Relaxed structures from a DFT study of interstitial H in amorphous Ga2O3

They can include metastable forms and reference structures, such as a clean host or a free molecule. Learned potentials proposed many of the starting structures, and made any amorphous part.

A periodic cell (Ga72HO108, charge +1), relaxed in HSE06:
181
Lattice="12.9124 0 0 0 12.9124 0 0 0 12.9124" pbc="T T T"
Ga 4.459 5.106 0.079
Ga 10.101 6.614 0.103
O 8.502 10.066 0.23
O 4.24 6.948 0.32
O 4.381 3.231 0.411
H 7.957 9.333 0.541
Ga 7.781 1.966 0.695
Ga 0.299 3.339 0.661
O 0.542 8.854 0.742
O 11.344 3.462 0.906
O 2.902 11.007 0.89
Ga 8.251 11.784 0.893
O 0.899 1.668 0.954
O 7.09 0.274 1.18
O 9.204 5.241 1.16
Ga 1.052 10.55 1.155
Ga 7.403 5.089 1.363
O 11.434 6.322 1.444
Ga 0.389 6.439 1.357
Ga 10.832 0.464 1.542
O 0.383 12.226 1.533
Ga 4.38 9.857 1.571
O 9.33 1.579 1.729
O 6.909 3.311 1.726
O 1.066 4.67 1.677
Ga 3.652 12.634 1.723
O 9.933 11.761 1.786
Ga 5.063 3.163 2.148
O 4.418 5.093 2.085
Ga 10.668 4.642 2.242
Ga 4.884 7.135 2.179
O 5.915 8.894 2.19
O 3.39 8.432 2.321
O 5 11.492 2.315
O 4.847 1.223 2.363
O 6.787 6.43 2.432
Ga 0.771 0.823 2.697
Ga 6.314 12.885 2.867
O 11.784 0.975 2.984
O 7.634 11.393 2.979
O 2.578 0.183 3.112
O 0.587 7.177 3.066
O 1.266 10.183 3.112
Ga 1.901 8.481 3.375
Ga 9.515 10.951 3.397
Ga 8.975 1.916 3.531
O 9.572 3.642 3.489
Ga 0.831 4.253 3.481
Ga 6.89 9.72 3.505
O 12.009 4.885 3.604
O 1.216 2.49 3.721
O 4.277 3.173 3.837
O 8.723 9.328 3.821
O 7.271 1.327 3.879
Ga 11.817 6.774 4.016
Ga 3.861 1.321 4.074
Ga 3.9 5.008 4.106
O 9.823 6.348 4.074
O 4.727 6.712 4.057
Ga 6.528 6.406 4.265
O 11.194 8.508 4.424
O 2.072 5.217 4.457
Ga 1.583 11.337 4.526
O 10.908 11.297 4.539
O 0.583 12.88 4.62
O 5.326 0.025 4.667
Ga 11.596 0.245 4.776
O 9.8 0.87 4.816
O 7.227 4.801 4.787
Ga 9.078 4.808 4.783
Ga 9.327 7.941 4.934
O 6.019 10.031 5.119
O 2.175 8.06 5.194
O 3.186 10.635 5.172
O 7.329 7.692 5.288
Ga 1.205 1.771 5.463
Ga 11.742 9.891 5.47
Ga 4.801 11.38 5.481
O 2.946 1.058 5.639
Ga 6.656 1.161 5.654
O 12.26 1.831 5.736
Ga 1.434 6.476 5.738
O 12.5 6.421 5.801
O 0.529 10.471 5.848
O 4.734 4.912 5.877
O 7.857 2.627 6.179
Ga 6.253 3.837 6.157
O 5.315 2.202 6.445
O 9.864 4.567 6.428
Ga 6.343 8.723 6.524
Ga 2.872 9.215 6.544
Ga 9.431 0.621 6.596
O 9.843 7.435 6.641
O 7.72 12.862 6.664
O 1.782 2.88 6.877
O 10.963 12.56 6.924
Ga 11.231 5.697 6.979
O 4.519 8.539 7.112
Ga 3.506 1.993 7.23
O 2.139 5.684 7.231
Ga 11.815 2.518 7.319
O 11.678 9.498 7.334
O 5.139 11.762 7.279
Ga 3.901 5.244 7.434
Ga 8.68 3.626 7.543
O 7.551 9.924 7.485
O 12.306 4.244 7.611
O 7.105 4.668 7.603
O 9.971 2.077 7.732
Ga 0.597 10.147 7.717
O 1.391 8.414 7.766
O 2.472 10.645 7.764
Ga 6.92 11.631 7.777
Ga 1.215 4.264 8.056
Ga 10.68 8.183 8.083
O 6.698 7.675 8.243
O 3.881 3.607 8.312
O 3.201 0.583 8.431
Ga 3.801 11.523 8.645
Ga 11.757 12.738 8.552
O 12.527 1.525 8.706
O 4.723 6.174 8.748
O 10.955 6.383 8.704
Ga 6.54 5.746 8.958
Ga 4.816 8.124 9.019
Ga 7.951 8.817 8.966
O 12.847 11.339 9.053
O 9.157 3.89 9.36
O 5.018 10.028 9.401
Ga 1.554 7.766 9.473
O 9.681 8.642 9.51
O 7.117 11.959 9.538
Ga 9.819 1.957 9.672
O 1.475 3.483 9.666
O 1.062 6.053 9.655
O 10.407 0.14 9.792
O 8.003 1.635 9.933
Ga 9.749 5.601 9.883
Ga 4.171 3.787 10.111
O 7.981 6.204 10.08
Ga 2.643 0.781 10.172
O 6.036 4.178 10.187
O 3.224 8.113 10.195
Ga 0.091 2.477 10.401
O 3.257 11.927 10.436
O 0.314 8.829 10.492
Ga 6.283 10.566 10.603
O 3.907 2.048 10.716
O 7.711 9.467 10.676
Ga 12.648 10.573 10.744
O 11.126 2.634 10.81
O 5.702 7.587 10.827
Ga 7.364 3.129 10.851
Ga 7.206 0.223 10.992
O 1.023 0.983 11.061
Ga 1.463 5.108 11.145
O 10.811 10.616 11.247
O 3.367 4.905 11.39
Ga 9.489 9.143 11.54
Ga 10.344 12.366 11.492
O 10.393 5.362 11.582
Ga 7.121 6.79 11.663
O 0.376 3.78 11.84
Ga 4.192 8.054 11.785
O 5.856 11.91 11.752
O 6.467 1.759 11.975
Ga 12.802 8.09 12.144
O 0.665 11.312 12.094
Ga 3.964 11.468 12.077
O 8.653 12.633 12.103
Ga 10.415 3.628 12.226
O 10.963 8.074 12.166
O 8.626 3.071 12.259
Ga 4.645 1.736 12.356
O 0.821 6.496 12.455
O 8.547 7.572 12.474
O 4.585 9.71 12.511
Ga 0.425 0.163 12.718
O 11.416 0.392 12.69
O 6.428 5.388 12.699
O 3.702 0.285 12.873

A periodic cell (Ga72HO108, charge -1), relaxed in r2SCAN:
181
Lattice="12.9124 0 0 0 12.9124 0 0 0 12.9124" pbc="T T T"
Ga 10.245 6.531 0.048
Ga 4.457 5.068 0.052
O 4.094 6.891 0.273
O 4.284 3.195 0.419
Ga 7.737 1.964 0.634
Ga 0.344 3.317 0.67
O 0.433 8.841 0.765
Ga 8.19 11.867 0.786
O 0.936 1.623 0.936
O 11.387 3.398 0.914
O 7.488 10.2 1.007
O 9.241 5.148 1.103
O 7.047 0.31 1.201
Ga 0.908 10.547 1.248
O 2.709 10.982 1.317
Ga 7.434 5.058 1.389
O 11.487 6.266 1.405
Ga 0.436 6.437 1.353
Ga 10.837 0.36 1.525
O 0.157 12.22 1.565
O 9.321 1.524 1.683
O 6.898 3.306 1.731
O 1.092 4.655 1.697
Ga 4.117 9.827 1.683
O 9.86 11.676 1.694
Ga 3.681 12.562 1.696
Ga 5.048 3.169 2.127
O 4.415 5.099 2.051
O 5.619 8.782 2.119
Ga 10.675 4.587 2.233
Ga 4.738 7.08 2.153
O 4.801 1.23 2.303
O 3.154 8.297 2.301
O 6.82 6.443 2.392
O 5.04 11.441 2.389
Ga 0.722 0.81 2.693
Ga 6.334 0.06 2.907
O 11.719 1.01 2.982
Ga 6.86 9.902 2.951
O 2.545 0.197 3.06
O 0.516 7.118 3.095
O 0.957 10.122 3.209
O 7.647 11.626 3.329
Ga 1.745 8.475 3.408
Ga 9.419 10.983 3.398
Ga 8.968 1.892 3.479
O 9.557 3.623 3.467
Ga 0.818 4.261 3.501
O 11.983 4.847 3.623
O 8.634 9.302 3.612
O 1.208 2.491 3.696
O 4.258 3.189 3.827
O 7.224 1.497 3.888
Ga 3.797 1.34 4.013
O 9.797 6.324 3.987
Ga 11.767 6.748 4.025
O 4.705 6.685 4.052
Ga 3.891 4.994 4.184
Ga 6.525 6.414 4.195
O 11.147 8.514 4.358
O 2.057 5.215 4.501
Ga 1.522 11.341 4.496
O 10.869 11.3 4.494
O 5.288 0.139 4.616
O 0.544 12.896 4.601
O 5.933 10.012 4.733
Ga 11.552 0.257 4.779
O 9.766 0.895 4.829
O 7.203 4.799 4.758
Ga 9.057 4.796 4.762
Ga 9.259 7.959 4.783
O 3.163 10.637 5.011
O 2.148 8.073 5.2
Ga 4.814 11.388 5.225
O 7.355 7.607 5.298
Ga 1.185 1.783 5.449
Ga 11.721 9.89 5.415
O 2.922 1.078 5.611
Ga 6.627 1.237 5.66
O 12.246 1.875 5.71
O 12.5 6.438 5.8
Ga 1.433 6.492 5.78
O 0.494 10.498 5.846
O 4.722 4.946 5.939
Ga 6.341 8.894 6.149
Ga 6.276 3.93 6.223
O 7.811 2.705 6.254
O 9.9 4.532 6.383
Ga 2.927 9.272 6.449
O 5.3 2.28 6.474
O 9.855 7.367 6.487
O 7.681 0 6.622
Ga 9.416 0.585 6.61
O 1.794 2.931 6.823
O 4.616 8.569 6.926
O 10.996 12.548 6.873
Ga 11.19 5.747 6.965
O 5.128 11.809 7.042
Ga 3.515 2.04 7.191
O 7.494 9.862 7.213
Ga 11.786 2.563 7.296
O 2.166 5.726 7.276
O 11.676 9.439 7.278
Ga 3.949 5.323 7.529
Ga 8.7 3.668 7.562
O 12.299 4.293 7.618
O 7.193 4.868 7.606
O 2.497 10.687 7.639
Ga 6.861 11.565 7.618
O 9.982 2.047 7.711
Ga 0.617 10.105 7.681
O 1.495 8.414 7.763
Ga 1.228 4.268 8.014
Ga 10.486 8.22 7.956
O 3.849 3.655 8.338
O 3.198 0.628 8.377
Ga 3.87 11.557 8.527
Ga 11.825 12.737 8.499
O 12.573 1.541 8.64
O 4.844 6.332 8.728
O 10.845 6.448 8.685
Ga 4.906 8.448 8.847
O 6.721 7.973 8.893
Ga 6.656 5.964 8.987
O 0.018 11.336 9.008
Ga 7.799 9.517 9.217
O 5.064 10.255 9.234
O 7.772 11.468 9.192
O 9.246 3.853 9.326
O 9.572 8.853 9.348
Ga 1.753 7.798 9.468
O 1.441 3.531 9.646
Ga 9.85 1.894 9.666
O 1.129 6.144 9.721
O 10.508 0.087 9.768
H 5.828 0.284 9.839
O 8.074 1.492 9.884
Ga 9.786 5.537 9.911
Ga 2.642 0.764 10.131
Ga 4.266 3.716 10.118
O 6.092 4.096 10.143
O 3.472 8.134 10.166
O 8.028 6.111 10.251
O 3.22 11.912 10.331
Ga 0.101 2.471 10.379
O 0.618 8.92 10.521
Ga 7.162 12.655 10.547
Ga 12.865 10.636 10.739
O 3.833 2.036 10.778
O 11.168 2.584 10.8
Ga 7.317 2.914 10.818
O 1.002 0.952 11.017
Ga 1.536 5.074 11.124
O 8.176 9.743 11.122
Ga 9.849 8.982 11.248
O 3.438 4.894 11.326
O 11.036 10.556 11.253
Ga 10.342 12.259 11.441
O 10.507 5.253 11.567
O 6.09 8.127 11.656
Ga 4.312 11.442 11.706
O 6.144 11.467 11.724
Ga 4.229 8.102 11.848
O 0.447 3.756 11.852
Ga 7.316 6.766 11.853
O 11.188 7.859 11.866
O 8.618 12.493 11.967
O 6.451 1.809 12.072
Ga 0.084 8.064 12.075
O 8.656 2.999 12.202
Ga 10.422 3.53 12.241
O 0.794 11.339 12.16
Ga 6.748 9.782 12.286
Ga 4.662 1.678 12.383
O 0.974 6.481 12.483
O 8.793 7.578 12.54
O 11.382 0.355 12.643
O 4.321 9.792 12.614
Ga 0.393 0.162 12.708
O 6.434 5.377 12.722
O 3.9 0.061 12.797

A periodic cell (Ga72HO108, charge -1), relaxed in HSE06:
181
Lattice="12.9124 0 0 0 12.9124 0 0 0 12.9124" pbc="T T T"
Ga 4.459 5.075 0.035
Ga 10.241 6.535 0.039
O 4.103 6.901 0.251
O 4.291 3.194 0.403
Ga 7.741 1.972 0.654
Ga 0.327 3.323 0.664
O 0.421 8.875 0.764
Ga 8.204 11.866 0.808
O 0.905 1.631 0.93
O 11.375 3.421 0.904
O 7.506 10.197 1.011
O 9.231 5.164 1.103
O 7.075 0.312 1.215
Ga 0.914 10.559 1.256
Ga 7.425 5.073 1.374
O 11.472 6.27 1.402
Ga 0.417 6.412 1.363
O 2.708 10.995 1.368
Ga 10.842 0.352 1.531
O 0.163 12.226 1.564
O 9.332 1.519 1.696
O 6.899 3.323 1.728
O 1.07 4.643 1.71
Ga 4.11 9.825 1.681
O 9.869 11.671 1.709
Ga 3.699 12.569 1.698
O 4.43 5.104 2.004
Ga 5.047 3.188 2.108
Ga 4.735 7.074 2.138
O 5.611 8.787 2.123
Ga 10.66 4.598 2.228
O 4.838 1.246 2.301
O 3.157 8.291 2.306
O 6.811 6.445 2.391
O 5.051 11.447 2.388
Ga 0.73 0.814 2.685
Ga 6.346 0.068 2.911
Ga 6.853 9.91 2.947
O 2.563 0.277 3.015
O 11.725 0.993 2.986
O 0.505 7.116 3.091
O 0.956 10.105 3.217
O 7.654 11.621 3.321
Ga 1.743 8.461 3.403
Ga 9.42 10.972 3.404
Ga 8.986 1.889 3.49
O 9.554 3.627 3.468
Ga 0.799 4.262 3.512
O 11.97 4.861 3.618
O 8.626 9.304 3.622
O 1.172 2.497 3.71
O 4.243 3.209 3.803
O 7.247 1.488 3.9
Ga 3.813 1.357 3.997
O 9.79 6.326 3.988
O 4.696 6.653 4.035
Ga 11.759 6.755 4.03
Ga 3.874 4.987 4.218
Ga 6.516 6.412 4.188
O 11.137 8.513 4.368
O 2.041 5.215 4.511
Ga 1.5 11.304 4.514
O 10.859 11.296 4.511
O 5.294 0.148 4.61
O 0.564 12.877 4.578
O 5.925 10.031 4.728
Ga 11.564 0.244 4.769
O 9.784 0.898 4.841
O 7.199 4.81 4.769
Ga 9.05 4.8 4.757
Ga 9.246 7.954 4.781
O 3.157 10.645 5.015
O 2.135 8.074 5.207
Ga 4.806 11.404 5.219
O 7.334 7.614 5.286
Ga 1.197 1.759 5.439
Ga 11.704 9.884 5.432
O 2.938 1.083 5.593
Ga 6.634 1.241 5.663
O 12.266 1.816 5.735
O 12.492 6.437 5.803
Ga 1.423 6.494 5.792
O 0.474 10.491 5.859
O 4.711 4.941 5.956
Ga 6.335 8.911 6.132
Ga 6.274 3.935 6.229
O 7.799 2.713 6.263
O 9.889 4.533 6.375
Ga 2.928 9.276 6.449
O 5.301 2.285 6.465
O 9.841 7.37 6.479
O 7.681 0.006 6.631
Ga 9.422 0.565 6.613
O 1.802 2.901 6.819
O 4.618 8.584 6.918
O 10.984 12.524 6.898
Ga 11.191 5.724 6.957
O 5.125 11.823 7.031
Ga 3.524 2.027 7.185
O 7.483 9.869 7.206
Ga 11.782 2.533 7.297
O 2.152 5.706 7.28
O 11.68 9.421 7.283
Ga 3.938 5.313 7.548
Ga 8.7 3.667 7.557
O 12.301 4.265 7.576
O 7.195 4.871 7.607
O 2.491 10.696 7.627
Ga 6.849 11.566 7.616
O 9.98 2.033 7.707
Ga 0.616 10.1 7.686
O 1.511 8.425 7.78
Ga 10.49 8.201 7.945
Ga 1.224 4.23 7.984
O 3.835 3.647 8.347
O 3.202 0.626 8.379
Ga 3.861 11.569 8.514
Ga 11.817 12.726 8.513
O 12.558 1.532 8.654
O 4.859 6.34 8.705
O 10.836 6.429 8.667
Ga 4.91 8.474 8.834
Ga 6.669 6.009 8.946
O 6.72 7.996 8.898
O 0.014 11.326 9.011
Ga 7.82 9.523 9.204
O 5.059 10.276 9.202
O 7.762 11.461 9.187
O 9.266 3.85 9.306
O 9.582 8.843 9.333
Ga 1.771 7.821 9.489
O 1.404 3.559 9.639
Ga 9.852 1.893 9.666
O 10.511 0.089 9.783
O 1.135 6.186 9.758
H 5.837 0.287 9.885
O 8.086 1.483 9.905
Ga 9.775 5.529 9.901
Ga 2.646 0.755 10.136
Ga 4.272 3.699 10.123
O 6.089 4.054 10.154
O 8.017 6.112 10.228
O 3.502 8.141 10.156
O 3.232 11.913 10.33
Ga 0.097 2.478 10.384
O 0.644 8.933 10.551
Ga 7.174 12.631 10.563
Ga 12.884 10.641 10.748
O 3.834 2.022 10.78
O 11.163 2.586 10.805
Ga 7.3 2.88 10.837
O 1.008 0.967 11.017
Ga 1.536 5.081 11.121
O 8.211 9.742 11.105
Ga 9.879 8.983 11.228
O 11.053 10.557 11.246
O 3.434 4.88 11.32
Ga 10.345 12.25 11.446
O 10.483 5.256 11.56
O 6.104 8.152 11.672
Ga 4.317 11.435 11.707
O 6.146 11.428 11.721
Ga 7.318 6.774 11.832
Ga 4.243 8.125 11.846
O 0.452 3.765 11.852
O 11.198 7.858 11.865
O 8.622 12.457 11.975
O 6.453 1.793 12.101
Ga 0.093 8.068 12.093
O 8.649 2.995 12.21
Ga 10.408 3.536 12.235
O 0.806 11.363 12.157
Ga 6.808 9.779 12.283
Ga 4.664 1.671 12.385
O 0.967 6.486 12.51
O 8.798 7.577 12.514
O 4.252 9.799 12.617
Ga 0.388 0.17 12.708
O 11.379 0.34 12.651
O 6.438 5.396 12.708
O 3.919 0.05 12.801

A periodic cell (Ga72HO108, charge -1), relaxed in r2SCAN:
181
Lattice="12.9124 0 0 0 12.9124 0 0 0 12.9124" pbc="T T T"
Ga 10.221 6.517 0.032
Ga 4.429 5.095 0.071
O 4.114 6.943 0.277
O 4.241 3.206 0.441
Ga 7.694 1.912 0.635
Ga 0.356 3.314 0.683
O 0.412 8.863 0.76
O 0.991 1.637 0.983
O 11.397 3.344 0.955
O 7.453 10.193 0.962
Ga 8.235 11.842 0.984
O 9.225 5.154 1.087
O 6.998 0.27 1.196
Ga 0.911 10.555 1.254
O 2.728 10.953 1.279
Ga 7.434 5.023 1.433
O 11.486 6.248 1.366
Ga 0.431 6.438 1.353
Ga 10.885 0.324 1.593
O 0.178 12.241 1.594
O 9.296 1.405 1.696
O 6.87 3.271 1.735
O 1.099 4.662 1.7
Ga 4.152 9.824 1.709
Ga 3.656 12.54 1.725
O 9.949 11.61 1.761
O 4.401 5.122 2.046
Ga 5.018 3.189 2.135
Ga 10.693 4.604 2.199
Ga 4.745 7.069 2.197
O 5.641 8.763 2.159
O 4.741 1.228 2.325
O 3.175 8.306 2.329
O 5.027 11.441 2.429
O 6.843 6.402 2.459
Ga 0.707 0.836 2.753
Ga 6.305 0.07 2.917
O 11.731 1.034 3.038
Ga 6.896 9.867 2.97
O 2.519 0.112 3.137
O 0.509 7.142 3.083
O 0.983 10.155 3.197
O 7.69 11.626 3.22
O 9.492 3.658 3.338
Ga 8.957 1.914 3.443
Ga 1.743 8.496 3.417
Ga 0.82 4.27 3.509
Ga 9.467 10.972 3.474
O 11.985 4.858 3.597
O 1.253 2.503 3.717
O 8.649 9.313 3.682
O 4.266 3.199 3.847
O 7.213 1.511 3.898
Ga 3.78 1.348 4.033
O 9.813 6.37 3.995
O 4.73 6.659 4.094
Ga 11.773 6.762 4.054
Ga 3.901 4.985 4.265
Ga 6.55 6.36 4.26
O 11.164 8.553 4.387
Ga 1.575 11.423 4.45
O 2.063 5.217 4.516
O 10.888 11.38 4.549
O 5.287 0.145 4.63
O 0.532 0.036 4.69
Ga 9.12 4.79 4.708
O 5.994 10.036 4.747
O 9.768 1.038 4.835
O 7.257 4.747 4.819
Ga 11.528 0.347 4.908
Ga 9.291 7.966 4.869
O 3.193 10.645 4.989
O 2.156 8.075 5.198
Ga 4.836 11.381 5.236
O 7.373 7.582 5.343
Ga 11.778 9.96 5.376
Ga 1.189 1.833 5.497
O 2.938 1.126 5.642
Ga 6.611 1.246 5.661
O 12.261 1.995 5.754
O 12.503 6.436 5.789
Ga 1.422 6.5 5.782
O 0.582 10.493 5.787
O 4.788 4.931 5.984
O 10.067 4.428 6.195
Ga 6.352 8.883 6.162
Ga 6.367 3.911 6.311
O 7.938 2.658 6.437
Ga 2.899 9.307 6.432
O 5.346 2.304 6.518
O 7.709 0.035 6.574
Ga 9.3 1.008 6.615
O 9.933 7.403 6.566
O 1.814 2.985 6.862
O 4.61 8.627 6.925
O 10.884 12.816 6.892
Ga 11.147 5.789 7.027
O 5.176 11.803 7.052
Ga 3.524 2.098 7.214
O 11.642 9.74 7.25
O 7.566 9.867 7.157
O 2.212 5.792 7.279
Ga 11.839 2.675 7.365
Ga 3.981 5.356 7.544
Ga 6.949 11.574 7.522
O 7.225 4.925 7.636
O 2.5 10.768 7.597
Ga 8.882 3.94 7.662
O 12.375 4.398 7.673
Ga 0.626 10.22 7.651
O 1.481 8.504 7.771
O 10.041 2.261 7.891
Ga 10.779 8.284 7.951
Ga 1.279 4.352 8.079
O 3.251 0.661 8.387
O 3.824 3.699 8.363
O 9.95 5.4 8.448
H 11.838 7.162 8.375
Ga 3.871 11.574 8.513
Ga 11.763 12.802 8.498
O 12.603 1.564 8.666
O 4.84 6.392 8.745
O 6.725 8.022 8.799
Ga 4.887 8.491 8.849
Ga 6.656 6.076 8.948
O 0.028 11.431 9.011
Ga 7.903 9.466 9.115
O 7.745 11.425 9.15
O 9.645 8.741 9.308
O 5.006 10.277 9.279
Ga 1.737 7.817 9.451
O 1.451 3.535 9.692
O 8.712 3.527 9.666
O 1.153 6.138 9.698
O 10.479 0.058 9.839
Ga 9.707 1.818 9.755
O 7.914 1.18 9.958
Ga 2.597 0.789 10.115
Ga 9.444 5.213 10.135
Ga 4.201 3.714 10.161
O 5.993 4.022 10.207
O 3.45 8.162 10.181
O 7.856 6.115 10.346
O 3.221 11.953 10.328
Ga 0.06 2.488 10.384
O 0.631 8.934 10.529
Ga 0.003 10.663 10.718
Ga 7.535 12.427 10.689
O 3.813 2.009 10.79
O 11.106 2.576 10.783
Ga 7.257 2.826 10.768
O 0.989 0.984 11.045
O 8.194 9.769 11.046
Ga 1.5 5.086 11.145
Ga 9.854 8.941 11.208
O 11.093 10.511 11.252
O 3.387 4.902 11.372
Ga 10.484 12.22 11.535
O 10.446 5.161 11.623
O 6.086 8.175 11.595
O 6.155 11.576 11.585
Ga 4.302 11.488 11.706
O 11.184 7.807 11.834
Ga 4.232 8.147 11.848
O 0.38 3.776 11.865
Ga 7.244 6.801 11.949
O 6.402 1.765 12.079
Ga 0.065 8.081 12.076
O 8.765 12.358 12.122
O 8.659 2.843 12.235
Ga 6.741 9.843 12.218
O 0.804 11.366 12.168
Ga 10.406 3.42 12.307
Ga 4.623 1.692 12.412
O 0.966 6.5 12.48
O 8.788 7.597 12.516
O 4.458 9.856 12.619
Ga 0.447 0.191 12.744
O 11.438 0.389 12.702
O 3.889 0.059 12.831
O 6.401 5.398 12.8

A periodic cell (Ga72HO108, charge -1), relaxed in HSE06:
181
Lattice="12.9124 0 0 0 12.9124 0 0 0 12.9124" pbc="T T T"
Ga 4.444 5.101 0.036
Ga 10.216 6.518 0.023
O 4.127 6.954 0.246
O 4.264 3.198 0.412
Ga 7.694 1.914 0.649
Ga 0.34 3.32 0.682
O 0.402 8.891 0.76
O 11.384 3.365 0.947
O 0.963 1.644 0.98
O 7.456 10.188 0.963
Ga 8.238 11.835 0.998
O 9.215 5.169 1.091
O 7.022 0.269 1.216
Ga 0.924 10.563 1.26
O 2.738 10.957 1.304
Ga 7.422 5.037 1.415
O 11.472 6.25 1.361
Ga 0.413 6.417 1.364
Ga 10.878 0.321 1.598
O 0.195 12.242 1.594
O 9.303 1.408 1.71
O 6.868 3.284 1.724
O 1.078 4.652 1.714
Ga 4.152 9.818 1.708
Ga 3.673 12.541 1.732
O 9.949 11.608 1.773
O 4.425 5.125 1.971
Ga 5.01 3.215 2.113
Ga 10.679 4.616 2.198
Ga 4.74 7.052 2.175
O 5.633 8.761 2.175
O 4.766 1.243 2.329
O 3.178 8.296 2.329
O 5.035 11.443 2.435
O 6.836 6.404 2.454
Ga 0.715 0.835 2.747
Ga 6.314 0.077 2.925
O 11.736 1.009 3.04
Ga 6.888 9.871 2.972
O 2.533 0.155 3.115
O 0.498 7.143 3.081
O 0.997 10.145 3.202
O 7.695 11.618 3.219
O 9.492 3.662 3.345
Ga 1.746 8.481 3.412
Ga 8.971 1.916 3.455
Ga 0.804 4.273 3.522
Ga 9.465 10.961 3.476
O 11.976 4.873 3.593
O 1.222 2.508 3.727
O 8.642 9.312 3.689
O 4.243 3.223 3.821
O 7.233 1.505 3.909
Ga 3.794 1.361 4.02
O 9.808 6.372 4.001
O 4.716 6.609 4.07
Ga 11.767 6.767 4.064
Ga 6.54 6.364 4.247
Ga 3.88 4.969 4.333
O 11.155 8.552 4.402
O 2.044 5.216 4.538
Ga 1.564 11.401 4.461
O 5.297 0.158 4.63
O 10.877 11.376 4.56
O 0.547 0.023 4.677
Ga 9.11 4.793 4.708
O 5.989 10.054 4.745
O 7.25 4.765 4.826
Ga 11.537 0.337 4.899
O 9.784 1.045 4.85
Ga 9.28 7.961 4.868
O 3.191 10.661 4.997
O 2.151 8.075 5.205
Ga 4.833 11.399 5.229
O 7.351 7.591 5.334
Ga 11.766 9.959 5.388
Ga 1.198 1.816 5.489
O 2.952 1.137 5.627
Ga 6.624 1.263 5.668
O 12.275 1.952 5.774
O 12.497 6.438 5.795
Ga 1.412 6.508 5.805
O 0.569 10.489 5.793
O 4.777 4.932 6.018
O 10.053 4.428 6.193
Ga 6.356 8.909 6.153
Ga 6.368 3.922 6.317
O 7.92 2.676 6.439
Ga 2.902 9.315 6.428
O 5.342 2.314 6.508
O 7.707 0.053 6.596
Ga 9.321 0.968 6.624
O 9.92 7.397 6.563
O 1.82 2.957 6.862
O 4.615 8.649 6.915
O 10.889 12.793 6.909
Ga 11.139 5.774 7.026
O 5.174 11.82 7.043
O 7.568 9.893 7.144
Ga 3.531 2.084 7.213
O 2.202 5.771 7.291
O 11.647 9.723 7.253
Ga 11.83 2.654 7.365
Ga 6.936 11.585 7.526
O 12.373 4.376 7.643
O 7.231 4.933 7.636
Ga 3.973 5.349 7.583
O 2.496 10.77 7.592
Ga 8.876 3.925 7.657
Ga 0.625 10.214 7.653
O 1.491 8.511 7.784
O 10.032 2.241 7.884
Ga 10.776 8.272 7.939
Ga 1.273 4.315 8.053
O 3.25 0.656 8.393
O 3.812 3.688 8.38
O 9.952 5.374 8.448
H 11.834 7.139 8.36
Ga 3.863 11.587 8.502
Ga 11.766 12.794 8.512
O 12.587 1.562 8.679
O 4.871 6.417 8.718
O 6.733 8.072 8.78
Ga 4.888 8.522 8.833
Ga 6.694 6.162 8.873
O 0.025 11.418 9.013
Ga 7.928 9.495 9.104
O 7.739 11.433 9.149
O 5.008 10.302 9.25
O 9.655 8.743 9.297
Ga 1.747 7.838 9.468
O 8.706 3.509 9.661
O 1.418 3.561 9.689
O 1.149 6.179 9.734
Ga 9.714 1.813 9.757
O 10.488 0.056 9.853
O 7.933 1.163 9.972
Ga 2.593 0.77 10.125
Ga 9.414 5.197 10.124
Ga 4.196 3.682 10.175
O 5.977 3.95 10.247
O 3.474 8.175 10.165
O 7.837 6.12 10.31
O 3.232 11.948 10.332
Ga 0.056 2.494 10.392
O 0.65 8.945 10.556
Ga 0.013 10.665 10.726
Ga 7.542 12.419 10.701
O 3.799 1.984 10.802
O 11.103 2.575 10.793
Ga 7.258 2.79 10.778
O 0.985 0.99 11.044
O 8.222 9.775 11.034
Ga 1.495 5.095 11.144
Ga 9.874 8.938 11.195
O 11.105 10.511 11.248
O 3.38 4.889 11.363
Ga 10.484 12.21 11.542
O 10.409 5.16 11.614
O 6.1 8.2 11.589
O 6.161 11.554 11.579
Ga 4.31 11.485 11.712
O 11.193 7.808 11.837
Ga 4.247 8.168 11.837
O 0.384 3.782 11.869
Ga 7.246 6.811 11.915
O 6.418 1.714 12.086
Ga 0.071 8.083 12.092
O 8.769 12.333 12.131
O 8.653 2.836 12.242
Ga 6.78 9.845 12.21
O 0.811 11.384 12.165
Ga 10.392 3.427 12.304
Ga 4.639 1.677 12.409
O 0.959 6.502 12.506
O 8.793 7.594 12.481
O 4.433 9.859 12.621
Ga 0.44 0.195 12.748
O 11.434 0.37 12.714
O 3.911 0.047 12.84
O 6.414 5.419 12.777
